Relaxed structures: I41/amd Sn(100) on Fm-3m La(111)

2 cells of Sn(100) on 3 of La(111), with [01-1] along [1-21]; the film is strained by +1.0% and −4.5% in the plane and +2.0% along its normal. The learned potential PET-MAD placed the film on the substrate, for up to three pairs of terminations. DFT then relaxed up to 6 Å on each side of the interface, with the rest of the substrate held and the rest of the film rigid, and the same atoms of each slab alone.

The interface (La12Sn16), relaxed in r2SCAN+rVV10:
28
Lattice="0 6.4357 0 -5.5734 -3.2178 0 0 0 34.56" pbc="T T F"
La -3.712 -0.01 6.934
La -5.57 3.208 6.934
La -1.854 3.208 6.934
La -5.567 1.062 9.729
La -1.851 1.062 9.729
La -3.709 4.279 9.729
La -2.187 -1.016 12.762
La -3.978 2.355 12.751
La -0.396 2.325 12.876
La -3.622 0.036 15.607
La -5.48 3.185 15.598
La -1.82 3.205 16.286
Sn -4.427 -1.62 18.379
Sn -1.69 0.103 18.389
Sn -4.835 1.436 18.382
Sn -2.109 3.005 19.33
Sn -4.502 -1.68 21.398
Sn -1.828 0.01 21.427
Sn -4.193 1.819 21.411
Sn -1.108 3.545 21.846
Sn -4.318 -1.492 24.585
Sn -1.531 0.117 24.585
Sn -4.551 1.59 24.577
Sn -1.764 3.198 24.577
Sn -4.516 -1.599 27.567
Sn -1.73 0.01 27.567
Sn -4.355 1.716 27.559
Sn -1.569 3.325 27.559

The strained slab of I41/amd Sn(100) alone (Sn16), relaxed in r2SCAN+rVV10:
16
Lattice="0 6.4357 0 -5.5734 -3.2178 0 0 0 22.4" pbc="T T F"
Sn -4.428 -1.551 6.71
Sn -1.647 0.062 6.711
Sn -4.511 1.615 6.706
Sn -1.718 3.221 6.706
Sn -4.521 -1.622 9.681
Sn -1.731 -0.016 9.681
Sn -4.415 1.686 9.676
Sn -1.633 3.295 9.676
Sn -4.352 -1.516 12.689
Sn -1.565 0.093 12.689
Sn -4.585 1.566 12.681
Sn -1.798 3.175 12.681
Sn -4.551 -1.623 15.672
Sn -1.764 -0.014 15.672
Sn -4.389 1.692 15.663
Sn -1.603 3.301 15.663
